Relaxed surfaces of CsHf4Nb4Si8Sb4Te4 (Cmmm)

Miller indices refer to the conventional cell with roughly a = 5.1 Å, b = 42.1 Å, c = 5.1 Å. A slab's termination, or an adsorbate's site, needn't be the most stable one. Unless it was free, the lattice is the bulk crystal's, which may come from another functional.

A (010) slab (2 Cs, 8 Hf, 8 Nb, 8 Sb, 16 Si and 8 Te atoms), relaxed in r2SCAN+rVV10:
50
Lattice="7.2923 0 0 0 7.2923 0 0 0 37.4005" pbc="T T F"
Cs 0 0 8.463
Te 1.826 1.826 11.095
Te 5.466 1.826 11.095
Te 1.826 5.466 11.095
Te 5.466 5.466 11.095
Hf 3.646 0 12.53
Hf 0 3.646 12.53
Hf 3.646 3.646 12.533
Hf 0 0 12.558
Si 1.825 0 14.591
Si 5.467 0 14.591
Si 0 1.825 14.591
Si 3.646 1.823 14.585
Si 1.823 3.646 14.585
Si 5.469 3.646 14.585
Si 0 5.467 14.591
Si 3.646 5.469 14.585
Nb 1.824 1.824 16.567
Nb 5.469 1.824 16.567
Nb 1.824 5.469 16.567
Nb 5.468 5.469 16.567
Sb 0 0 17.756
Sb 3.646 0 17.757
Sb 0 3.646 17.757
Sb 3.646 3.646 17.758
Sb 1.823 1.823 19.642
Sb 5.469 1.823 19.643
Sb 1.823 5.469 19.643
Sb 5.469 5.469 19.644
Nb 0.001 0.001 20.833
Nb 3.645 0.001 20.833
Nb 0.001 3.645 20.833
Nb 3.645 3.645 20.833
Si 1.823 0 22.815
Si 5.469 0.002 22.81
Si 0 1.823 22.815
Si 3.646 1.823 22.815
Si 1.823 3.646 22.815
Si 5.469 3.644 22.81
Si 0.002 5.469 22.81
Si 3.644 5.469 22.81
Hf 5.469 5.469 24.843
Hf 1.823 1.823 24.867
Hf 5.469 1.823 24.871
Hf 1.823 5.469 24.871
Te 0.003 0.003 26.305
Te 3.643 0.003 26.306
Te 0.003 3.643 26.306
Te 3.643 3.643 26.306
Cs 5.469 5.469 28.938

A (131) slab (3 Cs, 12 Hf, 12 Nb, 12 Sb, 24 Si and 12 Te atoms), relaxed in r2SCAN+rVV10 with the first 29 atoms held:
75
Lattice="7.2923 0 0 -1.8231 21.7203 0 0 0 28.4285" pbc="T T F"
Si 1.822 7.105 12.295
Si 5.47 7.105 12.295
Si 0.001 15.533 12.604
Si 3.645 15.533 12.605
Sb 0 10.174 13.094
Sb 3.646 10.174 13.094
Hf 1.823 17.525 13.123
Hf 5.469 17.507 13.118
Te 1.823 3.269 13.181
Te 5.469 3.269 13.181
Nb 0 13.157 13.87
Nb 3.646 13.156 13.87
Si 0 6.646 14.059
Si 3.646 6.646 14.061
Cs 0 0 14.214
Si 1.823 15.075 14.368
Si 5.469 15.074 14.37
Nb 1.823 8.564 14.559
Nb 5.469 8.564 14.559
Te 0 18.451 15.247
Te 3.646 18.451 15.247
Hf 0 4.213 15.31
Hf 3.646 4.196 15.306
Sb 1.823 11.546 15.335
Sb 5.469 11.546 15.335
Si 1.824 6.187 15.824
Si 5.468 6.187 15.824
Si -0.001 14.615 16.133
Si 3.647 14.615 16.133
Te 3.62 19.709 7.829
Si -0.015 16.295 9.113
Si 3.647 16.224 9.209
Sb -0.01 11.188 9.464
Sb 3.652 11.19 9.47
Te 5.454 4.438 9.61
Hf 1.952 18.254 9.606
Hf 5.327 18.284 9.616
Cs 4.11 0.926 10.063
Nb -0.016 14.077 10.424
Nb 3.662 14.018 10.476
Si 0.006 7.581 10.672
Si 3.641 7.584 10.677
Si 1.82 15.9 10.848
Si 5.47 15.918 10.844
Nb 1.821 9.49 11.089
Nb 5.471 9.491 11.085
Te 0.003 19.412 11.449
Sb 1.808 12.384 11.735
Te 3.642 19.342 11.711
Hf -0.084 5.113 11.778
Hf 3.725 5.127 11.786
Sb 5.485 12.374 11.751
Hf 1.902 16.593 16.642
Te 5.465 2.379 16.718
Sb 0.015 9.347 16.682
Sb 3.632 9.335 16.69
Hf 5.385 16.607 16.651
Te 1.824 2.308 16.98
Nb 0.001 12.233 17.339
Nb 3.645 12.227 17.345
Si 0.001 5.803 17.584
Si 3.644 5.818 17.581
Si 1.819 14.135 17.753
Si 5.475 14.141 17.755
Nb 1.81 7.643 18.005
Nb 5.483 7.702 17.953
Cs 2.285 20.795 18.366
Hf -0.143 3.437 18.815
Hf 3.774 3.465 18.821
Te 3.628 17.282 18.819
Sb 1.826 10.53 18.962
Sb 5.465 10.531 18.961
Si 5.468 5.496 19.22
Si 1.813 5.425 19.316
Te 5.442 2.011 20.6

A (130) slab (3 Cs, 12 Hf, 12 Nb, 12 Sb, 24 Si and 12 Te atoms), relaxed in r2SCAN+rVV10:
75
Lattice="5.1565 0 0 0 22.3983 0 0 0 29.9531" pbc="T T F"
Te 2.578 0.362 8.414
Nb 2.578 13.196 8.404
Sb 0 14.236 8.364
Te 0 7.46 8.51
Si 1.306 11.012 8.762
Si 3.851 11.012 8.762
Hf 0 21.65 8.928
Hf 2.578 8.621 9.223
Sb 2.578 16.169 9.156
Si 1.289 19.355 9.237
Si 3.867 19.355 9.237
Cs 0 3.658 9.664
Nb 0 17.14 9.792
Nb 0 12.363 10.679
Te 2.578 6.325 11.039
Si 1.3 10.072 11.11
Si 3.857 10.072 11.11
Sb 2.578 13.519 11.068
Hf 2.578 20.962 11.076
Hf 0 7.665 11.522
Te 0 0.052 11.576
Si 1.276 18.598 11.618
Si 3.88 18.598 11.618
Sb 0 15.161 11.68
Nb 2.578 16.319 12.133
Nb 2.578 11.429 13.042
Te 0 5.38 13.455
Si 1.285 9.124 13.504
Si 3.872 9.124 13.504
Sb 0 12.551 13.461
Hf 0 20.109 13.546
Hf 2.578 6.726 13.985
Si 1.293 17.732 14.03
Si 3.864 17.732 14.03
Te 2.578 21.461 13.992
Sb 2.578 14.312 14.108
Nb 0 15.443 14.532
Cs 0 1.781 14.977
Nb 0 10.517 15.421
Sb 2.578 11.648 15.845
Si 1.293 8.227 15.923
Si 3.864 8.227 15.923
Te 2.578 4.499 15.961
Hf 2.578 19.233 15.968
Hf 0 5.851 16.407
Si 1.285 16.835 16.449
Si 3.872 16.835 16.449
Sb 0 13.409 16.492
Te 0 20.58 16.498
Nb 2.578 14.531 16.911
Nb 2.578 9.641 17.82
Si 1.276 7.361 18.335
Si 3.88 7.361 18.335
Sb 0 10.799 18.274
Te 0 3.509 18.377
Hf 0 18.295 18.431
Si 1.3 15.888 18.843
Si 3.857 15.888 18.843
Hf 2.578 4.998 18.877
Sb 2.578 12.441 18.885
Te 2.578 19.635 18.914
Nb 0 13.597 19.274
Nb 0 8.819 20.162
Cs 0 22.301 20.289
Si 1.289 6.604 20.716
Si 3.867 6.604 20.716
Hf 2.578 17.338 20.73
Sb 2.578 9.79 20.797
Hf 0 4.31 21.025
Si 1.306 14.947 21.191
Si 3.851 14.947 21.191
Te 0 18.5 21.443
Te 2.578 3.199 21.539
Nb 2.578 12.764 21.549
Sb 0 11.723 21.589

A (171) slab (4 Cs, 16 Hf, 16 Nb, 16 Sb, 32 Si and 16 Te atoms), relaxed in r2SCAN+rVV10 with the first 38 atoms held:
100
Lattice="7.2923 0 0 -1.8232 24.591 0 0 0 28.4472" pbc="T T F"
Nb 1.823 19.458 12.336
Nb 5.469 19.458 12.336
Si 1.824 2.104 12.464
Si 5.468 2.104 12.464
Te 1.823 12.889 12.614
Te 5.469 12.889 12.614
Te 1.823 6.033 12.717
Te 5.469 6.033 12.717
Cs 3.646 9.461 12.665
Si 1.824 16.818 12.866
Si 5.468 16.818 12.866
Nb 0 24.055 12.994
Nb 3.646 24.055 12.994
Hf 0 3.848 13.523
Hf 3.646 3.863 13.532
Sb 1.823 22.092 13.935
Sb 5.469 22.092 13.935
Si 0 1.157 14.024
Si 3.646 1.159 14.022
Si 0 15.871 14.425
Si 3.646 15.872 14.424
Sb 0 19.529 14.512
Sb 3.646 19.529 14.512
Hf 0 13.167 14.915
Hf 3.646 13.182 14.924
Nb 1.823 17.566 15.453
Nb 5.469 17.566 15.453
Si 1.822 0.212 15.581
Si 5.47 0.212 15.581
Te 1.823 10.997 15.731
Te 5.469 10.997 15.731
Te 1.823 4.14 15.833
Te 5.469 4.14 15.833
Cs 0 7.569 15.782
Si 1.822 14.926 15.983
Si 5.47 14.926 15.983
Nb 0 22.163 16.111
Nb 3.646 22.163 16.111
Sb -0.001 23.443 8.203
Sb 3.647 23.442 8.204
Si 0 19.6 8.293
Si 3.646 19.6 8.293
Hf 0 16.988 8.878
Hf 3.646 16.987 8.878
Te 1.836 7.694 9.319
Te 5.457 7.691 9.31
Te 1.821 14.787 9.318
Te 5.471 14.787 9.317
Nb 1.822 21.371 9.262
Nb 5.47 21.371 9.262
Si 1.823 3.852 9.409
Si 5.47 3.852 9.409
Cs -0.003 11.03 9.386
Si 1.824 18.776 9.766
Si 5.469 18.776 9.767
Nb 1.817 1.361 9.975
Nb 5.475 1.361 9.975
Hf 0 5.786 10.401
Hf 3.647 5.762 10.384
Sb 1.823 23.964 10.719
Sb 5.47 23.959 10.722
Si 0 3.044 10.885
Si 3.646 3.034 10.886
Si 0 17.788 11.377
Si 3.646 17.787 11.376
Sb 0 21.444 11.391
Sb 3.646 21.444 11.391
Hf 0 15.074 11.76
Hf 3.646 15.065 11.756
Hf 0 1.965 16.691
Hf 3.646 1.956 16.687
Sb 1.823 20.177 17.056
Sb 5.469 20.177 17.056
Si 1.823 23.833 17.071
Si 5.469 23.834 17.071
Si 0 13.995 17.561
Si 3.646 13.986 17.563
Sb 0 17.657 17.728
Sb 3.646 17.662 17.725
Hf 3.646 11.244 18.047
Hf -0.001 11.268 18.063
Nb 1.829 15.669 18.473
Nb 5.463 15.669 18.472
Si -0.001 22.845 18.681
Si 3.647 22.845 18.681
Si 1.823 13.178 19.038
Si 5.468 13.177 19.039
Te 1.825 2.243 19.13
Te 5.467 2.243 19.13
Cs 3.649 6 19.061
Te 1.81 9.336 19.129
Te 5.481 9.339 19.138
Nb 0 20.249 19.185
Nb 3.645 20.25 19.185
Hf 0 0.043 19.569
Hf 3.646 0.042 19.569
Sb 1.824 18.178 20.244
Sb 5.468 18.179 20.243
Si 1.823 22.02 20.154
Si 5.469 22.02 20.154

A (021) slab (3 Cs, 12 Hf, 12 Nb, 12 Sb, 24 Si and 12 Te atoms), relaxed in r2SCAN+rVV10 with the first 29 atoms held:
75
Lattice="5.1565 0 0 -2.5782 21.6437 0 0 0 30.97" pbc="T T F"
Te 2.578 19.438 12.423
Hf 0 18.047 12.764
Hf 0 5.456 13.198
Te 2.578 4.049 13.543
Nb 2.578 14.125 13.726
Si 1.29 7.745 13.965
Si 3.867 7.745 13.965
Sb 0 12.969 14.01
Cs 0 1.229 14.235
Sb 2.578 11.132 14.46
Si -1.288 16.356 14.505
Si 1.288 16.356 14.505
Nb 0 9.976 14.744
Te 0 20.052 14.927
Hf 2.578 18.644 15.272
Hf 2.578 6.053 15.706
Te 0 4.663 16.047
Nb 0 14.739 16.23
Si 1.29 8.358 16.467
Si 3.867 8.358 16.467
Sb 2.578 13.583 16.514
Sb 0 11.746 16.964
Si -1.288 16.971 17.011
Si 1.288 16.971 17.011
Nb 2.578 10.591 17.248
Te 2.578 20.666 17.431
Hf 0 19.276 17.772
Hf 0 6.685 18.206
Te 2.578 5.277 18.551
Te 2.578 3.384 7.854
Hf 0 4.449 8.468
Sb 0 11.911 8.753
Nb 2.578 12.944 8.925
Si 1.288 6.698 9.023
Si 3.869 6.698 9.023
Cs 2.578 21.629 9.108
Sb 2.578 9.889 9.315
Si -1.307 15.075 9.552
Si 1.307 15.075 9.552
Te 0 18.678 9.734
Nb 0 8.842 9.83
Hf 2.578 17.376 10.325
Hf 2.578 4.891 10.678
Te 0 3.362 11.016
Nb 0 13.49 11.28
Si 1.279 7.182 11.471
Si 3.878 7.182 11.471
Sb 2.578 12.288 11.526
Sb 0 10.587 11.942
Si -1.296 15.715 12.002
Si 1.296 15.715 12.002
Nb 2.578 9.383 12.253
Nb 2.578 15.328 18.718
Si 1.298 9.006 18.968
Si 3.859 9.006 18.968
Sb 0 14.125 19.029
Sb 2.578 12.425 19.45
Si -1.275 17.527 19.499
Si 1.275 17.527 19.499
Nb 0 11.225 19.693
Cs 0 2.582 19.921
Te 0 21.333 19.951
Hf 2.578 19.798 20.294
Hf 2.578 7.328 20.649
Nb 0 15.864 21.142
Te 0 6.138 21.218
Si 1.31 9.646 21.416
Si 3.847 9.646 21.416
Sb 2.578 14.825 21.662
Si -1.29 18.004 21.947
Si 1.29 18.004 21.947
Nb 2.578 11.77 22.051
Sb 0 12.813 22.209
Hf 0 20.268 22.507
Te 2.578 21.268 23.114

A (021) slab (4 Cs, 16 Hf, 16 Nb, 16 Sb, 32 Si and 16 Te atoms), relaxed in r2SCAN+rVV10 with the first 29 atoms held:
100
Lattice="5.1565 0 0 -2.5782 21.6437 0 0 0 35.978" pbc="T T F"
Te 0 20.052 14.927
Hf 2.578 18.644 15.272
Hf 2.578 6.053 15.706
Te 0 4.663 16.047
Nb 0 14.739 16.23
Si 1.29 8.358 16.467
Si 3.867 8.358 16.467
Sb 2.578 13.583 16.514
Sb 0 11.746 16.964
Si -1.288 16.971 17.011
Si 1.288 16.971 17.011
Nb 2.578 10.591 17.248
Te 2.578 20.666 17.431
Hf 0 19.276 17.772
Hf 0 6.685 18.206
Te 2.578 5.277 18.551
Nb 2.578 15.353 18.734
Si 1.29 8.973 18.973
Si 3.867 8.973 18.973
Sb 0 14.197 19.018
Cs 0 2.457 19.243
Sb 2.578 12.36 19.468
Si -1.288 17.585 19.513
Si 1.288 17.585 19.513
Nb 0 11.205 19.752
Te 0 21.28 19.935
Hf 2.578 19.873 20.28
Hf 2.578 7.282 20.714
Te 0 5.891 21.055
Te 2.578 3.396 7.842
Hf 0 4.46 8.464
Sb 0 11.909 8.773
Nb 2.578 12.93 8.942
Si 1.284 6.713 9.016
Si 3.872 6.713 9.016
Cs 2.578 21.632 9.086
Sb 2.578 9.892 9.321
Si -1.301 15.057 9.556
Si 1.301 15.057 9.556
Te 0 18.655 9.69
Nb 0 8.852 9.832
Hf 2.578 17.357 10.308
Hf 2.578 4.905 10.656
Te 0 3.364 11.008
Nb 0 13.485 11.301
Si 1.278 7.189 11.466
Si 3.879 7.189 11.466
Sb 2.578 12.294 11.549
Sb 0 10.588 11.951
Si -1.299 15.71 12
Si 1.299 15.71 12
Nb 2.578 9.392 12.26
Te 2.578 19.44 12.376
Hf 0 18.059 12.703
Hf 0 5.462 13.196
Te 2.578 4.063 13.492
Nb 2.578 14.128 13.762
Si 1.29 7.764 13.96
Si 3.867 7.764 13.96
Sb 0 12.962 14.039
Cs 0 1.217 14.264
Sb 2.578 11.137 14.481
Si -1.281 16.356 14.489
Si 1.281 16.356 14.489
Nb 0 9.976 14.755
Nb 0 15.967 21.224
Si 1.285 9.59 21.488
Si 3.872 9.59 21.488
Sb 2.578 14.805 21.499
Sb 0 12.982 21.941
Si -1.29 18.178 22.023
Si 1.29 18.178 22.023
Nb 2.578 11.821 22.218
Te 0 0.25 22.493
Hf 0 20.497 22.775
Hf 0 7.904 23.272
Te 2.578 6.509 23.598
Nb 2.578 16.547 23.718
Si 1.3 10.242 23.974
Si 3.856 10.242 23.974
Sb 0 15.351 24.025
Sb 2.578 13.649 24.433
Si -1.274 18.747 24.51
Si 1.274 18.747 24.51
Nb 0 12.46 24.678
Te 2.578 0.907 24.972
Cs 0 3.809 24.995
Hf 2.578 21.012 25.32
Hf 2.578 8.579 25.67
Nb 0 17.081 26.145
Te 0 7.389 26.265
Si 1.305 10.893 26.419
Si 3.852 10.893 26.419
Sb 2.578 16.049 26.66
Nb 2.578 13.013 27.039
Si -1.288 19.214 26.96
Si 1.288 19.214 26.96
Sb 0 14.04 27.2
Hf 0 21.479 27.522
Te 0 0.837 28.136

A (041) slab (3 Cs, 12 Hf, 12 Nb, 12 Sb, 24 Si and 12 Te atoms), relaxed in r2SCAN+rVV10 with the first 29 atoms held:
75
Lattice="5.1565 0 0 -2.5782 23.414 0 0 0 30.0247" pbc="T T F"
Nb 0 1.84 12.481
Te 0 19.207 12.576
Te 2.578 12.858 12.819
Nb 0 6.811 12.914
Si 1.288 9.158 13.199
Si 3.868 9.158 13.199
Sb 2.578 5.742 13.438
Hf 0 11.573 13.45
Cs 2.578 16.6 13.855
Sb 0 4.044 14.272
Hf 0 21.628 14.26
Si 1.29 0.629 14.511
Si 3.867 0.629 14.511
Nb 2.578 2.976 14.796
Te 2.578 20.343 14.891
Te 0 13.993 15.134
Nb 2.578 7.946 15.229
Si 1.288 10.293 15.513
Si 3.868 10.293 15.513
Sb 0 6.878 15.753
Hf 2.578 12.692 15.772
Sb 2.578 5.18 16.586
Hf 2.578 22.78 16.567
Si 1.29 1.765 16.827
Si 3.867 1.765 16.827
Nb 0 4.112 17.11
Te 0 21.479 17.205
Te 2.578 15.129 17.449
Nb 0 9.082 17.544
Te 2.578 10.375 8.064
Sb 2.578 3.577 8.533
Nb 0 4.62 8.479
Si 1.271 6.833 8.63
Si 3.885 6.833 8.63
Hf 0 9.257 8.872
Cs 2.578 14.202 9.112
Sb 0 1.72 9.504
Te 2.578 18.44 9.475
Hf 0 19.629 9.844
Si -1.284 21.951 9.895
Si 1.284 21.951 9.895
Nb 2.578 0.807 10.233
Te 0 11.706 10.481
Nb 2.578 5.66 10.659
Si 1.28 7.987 10.883
Si 3.877 7.987 10.883
Hf 2.578 10.412 11.088
Sb 0 4.538 11.161
Sb 2.578 2.963 11.926
Hf 2.578 20.57 11.902
Si -1.275 22.955 12.193
Si 1.275 22.955 12.193
Si 1.302 11.381 17.832
Si 3.855 11.381 17.832
Sb 2.578 7.958 18.094
Hf 0 13.78 18.119
Cs 2.578 18.883 18.83
Sb 0 6.385 18.867
Hf 2.578 0.493 18.959
Si 1.282 2.938 19.136
Si 3.874 2.938 19.136
Nb 2.578 5.264 19.363
Te 2.578 22.652 19.546
Nb 2.578 10.109 19.787
Si -1.29 12.372 20.125
Si 1.29 12.372 20.125
Hf 2.578 14.684 20.185
Sb 0 9.208 20.523
Te 0 15.863 20.533
Hf 0 1.677 21.155
Si 1.268 4.102 21.386
Si 3.888 4.102 21.386
Nb 0 6.306 21.55
Sb 2.578 7.364 21.469
Te 2.578 0.652 21.953

A (151) slab (4 Cs, 16 Hf, 16 Nb, 16 Sb, 32 Si and 16 Te atoms), relaxed in r2SCAN+rVV10 with the first 41 atoms held:
100
Lattice="7.2923 0 0 1.823 22.9118 0 0 0 29.818" pbc="T T F"
Sb 3.646 16.028 12.513
Sb 7.292 16.028 12.513
Te 1.823 2.413 12.57
Te 5.469 2.413 12.57
Si 3.646 12.393 12.924
Si 7.292 12.393 12.922
Si 3.645 21.399 12.854
Si 7.293 21.399 12.854
Hf 3.646 0.358 13.666
Hf 7.292 0.374 13.673
Nb 1.823 14.211 13.712
Nb 5.469 14.211 13.712
Nb 3.646 18.855 13.738
Nb 7.292 18.855 13.738
Hf 3.646 9.78 13.777
Hf 7.292 9.796 13.784
Si 1.823 20.674 14.526
Si 5.469 20.673 14.528
Si 1.824 11.668 14.596
Si 5.468 11.668 14.596
Te 1.823 7.741 14.88
Te 5.469 7.741 14.88
Sb 1.823 17.038 14.938
Sb 5.469 17.038 14.938
Cs 3.646 4.352 15.398
Te 1.823 0.962 15.915
Te 5.469 0.962 15.915
Sb 3.646 14.577 15.858
Sb 7.292 14.577 15.858
Si 3.647 19.948 16.199
Si 7.291 19.948 16.2
Si 3.646 10.943 16.267
Si 7.292 10.942 16.269
Hf 1.823 21.819 17.011
Hf 5.469 21.836 17.018
Hf 3.646 8.346 17.13
Hf 7.292 8.329 17.123
Nb 1.823 12.76 17.057
Nb 5.469 12.761 17.057
Nb 3.646 17.404 17.084
Nb 7.292 17.404 17.084
Te 1.86 10.764 8.186
Sb 1.819 21.339 8.213
Cs 3.426 6.973 8.468
Te 1.792 3.54 8.899
Te 5.455 3.589 8.945
Sb 3.64 17.602 9.049
Sb 7.301 17.599 9.048
Si 3.642 13.888 9.708
Si 7.302 13.882 9.702
Si 3.61 22.766 9.674
Si 7.319 22.768 9.672
Hf 3.64 1.847 10.27
Hf 7.285 1.829 10.314
Hf 3.536 11.269 10.42
Hf 7.417 11.257 10.409
Nb 1.823 15.693 10.426
Nb 5.471 15.69 10.419
Nb 3.576 20.311 10.49
Nb 7.36 20.311 10.489
Si 5.475 13.146 11.181
Si 5.468 22.037 11.159
Te 5.468 9.258 11.265
Si 1.824 13.175 11.277
Si 1.821 22.108 11.276
Sb 1.822 18.41 11.519
Sb 5.469 18.454 11.468
Te 1.826 9.169 11.598
Cs 7.232 5.772 11.738
Si 1.823 19.2 17.808
Si 5.468 19.178 17.803
Si 1.825 10.242 17.916
Si 5.471 10.26 17.918
Te 5.476 6.319 18.227
Sb 1.822 15.585 18.328
Sb 5.47 15.563 18.259
Te 1.833 6.217 18.482
Cs 7.101 2.931 19.203
Sb 3.604 13.241 19.324
Sb 7.337 13.23 19.333
Te 7.297 22.446 19.409
Te 3.629 22.467 19.409
Si 3.639 18.453 19.52
Si 7.295 18.455 19.521
Si 3.66 9.58 19.604
Si 7.285 9.598 19.6
Hf 5.461 20.374 20.108
Nb 1.837 11.306 20.242
Hf 1.823 20.331 20.161
Nb 5.459 11.407 20.274
Nb 3.712 16.008 20.375
Nb 7.224 16.007 20.375
Hf 3.799 7.052 20.46
Hf 7.17 7.083 20.466
Si 5.468 17.861 21.044
Si 1.821 17.784 21.113
Si 1.839 8.955 21.242
Si 5.475 9.023 21.177
Sb 5.469 14.08 21.709
Te 5.517 5.355 21.987

A (281) slab (5 Cs, 20 Hf, 20 Nb, 20 Sb, 40 Si and 20 Te atoms), relaxed in r2SCAN+rVV10 with the first 49 atoms held:
125
Lattice="11.5302 0 0 -1.1531 22.9553 0 0 0 27.6984" pbc="T T F"
Si 1.731 6.086 11.809
Si 7.495 6.085 11.807
Te 5.765 18.906 11.849
Nb 10.377 12.97 11.935
Hf 0 3.986 12.1
Sb 6.918 9.685 12.118
Sb 4.612 11.88 12.413
Hf 0 17.595 12.424
Nb 1.153 8.595 12.596
Te 5.765 2.659 12.682
Si 4.036 15.479 12.722
Si 9.802 15.48 12.723
Si 5.188 6.549 12.864
Si 10.953 6.549 12.865
Te 9.224 19.37 12.904
Nb 2.306 13.433 12.991
Hf 3.459 4.433 13.163
Sb 10.377 10.148 13.173
Sb 8.071 12.344 13.469
Hf 3.459 18.042 13.487
Te 9.224 3.122 13.738
Nb 4.612 9.059 13.652
Cs 0 0 13.849
Si 1.728 15.943 13.778
Si 7.494 15.943 13.779
Si 2.883 7.012 13.919
Si 8.649 7.012 13.92
Nb 5.765 13.897 14.047
Te 1.153 19.833 13.96
Hf 6.918 4.913 14.212
Sb 2.306 10.612 14.229
Sb 0 12.807 14.525
Hf 6.918 18.522 14.535
Nb 8.071 9.522 14.707
Te 1.153 3.586 14.794
Si -0.576 16.406 14.833
Si 5.19 16.406 14.835
Si 0.575 7.476 14.975
Si 6.341 7.476 14.977
Te 4.612 20.296 15.016
Nb 9.224 14.36 15.103
Hf 10.377 5.36 15.275
Sb 5.765 11.075 15.285
Sb 3.459 13.27 15.581
Hf 10.377 18.969 15.598
Te 4.612 4.049 15.85
Nb 0 9.985 15.763
Si 2.882 16.87 15.891
Si 8.647 16.869 15.89
Sb 2.235 9.893 8.142
Te 6.727 17.253 8.486
Hf 9.135 15.843 8.621
Si 4.428 5.744 8.668
Si 1.697 13.721 8.672
Nb 0.164 11.633 8.92
Te 6.576 1.517 9.066
Sb 5.708 10.335 9.213
Cs 7.853 21.39 9.408
Nb 2.401 7.195 9.544
Si -0.634 14.036 9.48
Hf 1.072 16.18 9.457
Te 10.404 18.108 9.577
Si 6.582 5.353 9.684
Si 5.103 14.075 9.711
Si 0.531 5.465 9.794
Sb -0.08 8.539 9.821
Nb 3.426 12.05 9.898
Hf 4.773 3.308 10.053
Sb 9.175 10.988 10.056
Te 10.301 1.928 10.368
Hf 4.631 16.647 10.371
Nb 5.731 7.65 10.568
Si 2.872 14.54 10.631
Te 2.363 18.446 10.641
Si 8.599 14.446 10.661
Si 9.784 5.692 10.807
Nb 6.866 12.494 10.926
Hf 8.053 3.484 11.009
Si 4.004 5.751 10.959
Sb 3.481 9.287 10.999
Te 2.337 2.418 11.221
Hf 8.027 17.124 11.33
Sb 1.136 11.334 11.395
Cs 3.368 22.115 11.52
Nb 9.215 8.151 11.585
Si 0.549 14.982 11.722
Si 6.336 14.99 11.695
Si 4.042 7.966 16.003
Si 9.829 7.973 15.976
Nb 1.162 14.804 16.113
Cs 7.009 0.84 16.179
Sb 9.241 11.622 16.304
Hf 2.35 5.831 16.368
Te 8.04 20.537 16.477
Sb 6.896 13.668 16.699
Si 6.373 17.204 16.739
Hf 2.324 19.472 16.689
Nb 3.511 10.461 16.772
Si 0.593 17.263 16.892
Si 1.778 8.509 17.038
Te 8.014 4.509 17.058
Si 7.505 8.415 17.067
Nb 4.646 15.305 17.13
Hf 5.746 6.308 17.327
Te 0.076 21.027 17.33
Sb 1.202 11.967 17.642
Hf 5.604 19.647 17.645
Nb 6.951 10.905 17.8
Sb 10.457 14.416 17.877
Si 9.846 17.49 17.904
Si 5.274 8.88 17.988
Si 3.795 17.602 18.014
Te -0.027 4.847 18.122
Hf 9.305 6.775 18.242
Si 11.011 8.919 18.219
Nb 7.977 15.76 18.154
Cs 2.525 1.565 18.29
Sb 4.669 12.62 18.486
Te 3.801 21.438 18.633
Nb 10.213 11.322 18.779
Si 8.681 9.234 19.027
Si 5.949 17.211 19.031
Hf 1.242 7.112 19.078
Te 3.65 5.702 19.213
Sb 8.142 13.062 19.556

A (151) slab (4 Cs, 16 Hf, 16 Nb, 16 Sb, 32 Si and 16 Te atoms), relaxed in r2SCAN+rVV10 with the first 37 atoms held:
100
Lattice="7.2923 0 0 1.823 22.9118 0 0 0 29.3007" pbc="T T F"
Si 3.647 14.145 12.337
Si 7.291 14.145 12.337
Si 3.646 5.14 12.405
Si 7.292 5.139 12.407
Hf 1.823 16.017 13.148
Nb 1.823 6.958 13.194
Nb 5.469 6.958 13.194
Nb 3.646 11.602 13.221
Nb 7.292 11.602 13.221
Hf 5.469 16.033 13.156
Hf 3.646 2.543 13.267
Hf 7.292 2.527 13.26
Si 1.823 13.42 14.011
Si 5.469 13.421 14.009
Si 1.822 4.415 14.079
Si 5.47 4.415 14.079
Te 1.823 0.488 14.363
Te 5.469 0.488 14.363
Sb 1.823 9.785 14.42
Sb 5.469 9.785 14.42
Cs 1.823 20.011 14.88
Sb 3.646 7.324 15.34
Sb 7.292 7.324 15.34
Te 3.646 16.621 15.398
Te 7.292 16.621 15.398
Si 3.645 12.695 15.682
Si 7.293 12.695 15.682
Si 3.646 3.689 15.752
Si 7.292 3.69 15.75
Nb 1.823 5.507 16.54
Nb 5.469 5.507 16.54
Hf 1.823 14.582 16.501
Hf 5.469 14.566 16.494
Hf 3.646 1.076 16.605
Hf 7.292 1.093 16.612
Nb 3.646 10.151 16.566
Nb 7.292 10.151 16.566
Cs 1.823 22.319 8.096
Te 3.666 19.161 8.336
Te 7.272 19.161 8.336
Sb 3.644 10.333 8.559
Sb 7.294 10.332 8.559
Si 3.645 15.405 9.044
Si 7.294 15.405 9.044
Si 3.646 6.544 9.146
Si 7.292 6.545 9.145
Hf 5.469 17.421 9.706
Hf 1.823 17.455 9.714
Nb 1.824 8.426 9.882
Nb 5.469 8.427 9.882
Nb 3.637 13.039 9.978
Nb 7.301 13.039 9.977
Hf 3.646 4.034 10.058
Hf 7.292 4.039 10.063
Si 1.823 14.836 10.638
Si 5.469 14.824 10.642
Si 1.824 5.923 10.725
Si 5.469 5.923 10.725
Te 1.819 1.915 10.824
Te 5.474 1.915 10.824
Sb 1.823 11.176 10.995
Sb 5.469 11.183 10.989
Cs 5.469 21.345 11.263
Sb 3.647 8.785 11.987
Sb 7.292 8.785 11.987
Te 3.643 18.028 11.953
Te 7.296 18.028 11.953
Si 1.823 11.942 17.284
Si 5.469 11.939 17.284
Si 1.823 2.999 17.42
Si 5.469 2.999 17.42
Sb 1.824 8.329 17.771
Sb 5.468 8.329 17.771
Te 3.648 21.997 17.827
Te 7.29 21.996 17.827
Sb 3.646 5.951 18.768
Sb 7.293 5.959 18.762
Te 3.642 15.176 18.892
Te 7.296 15.176 18.892
Si 3.646 11.187 19.016
Si 7.293 11.188 19.015
Si 3.646 2.321 19.109
Si 7.293 2.308 19.111
Cs 5.47 18.62 19.081
Hf 5.469 13.08 19.646
Hf 1.823 13.077 19.651
Nb 1.813 4.105 19.777
Nb 5.479 4.105 19.777
Nb 3.647 8.694 19.871
Nb 7.292 8.695 19.87
Hf 1.823 22.612 20.071
Hf 5.47 22.647 20.091
Si 1.823 10.576 20.591
Si 5.469 10.579 20.589
Si 1.821 1.762 20.715
Si 5.472 1.762 20.714
Sb 1.821 6.795 21.204
Sb 5.471 6.794 21.204
Te 3.648 21.014 21.542
Te 7.291 21.014 21.542
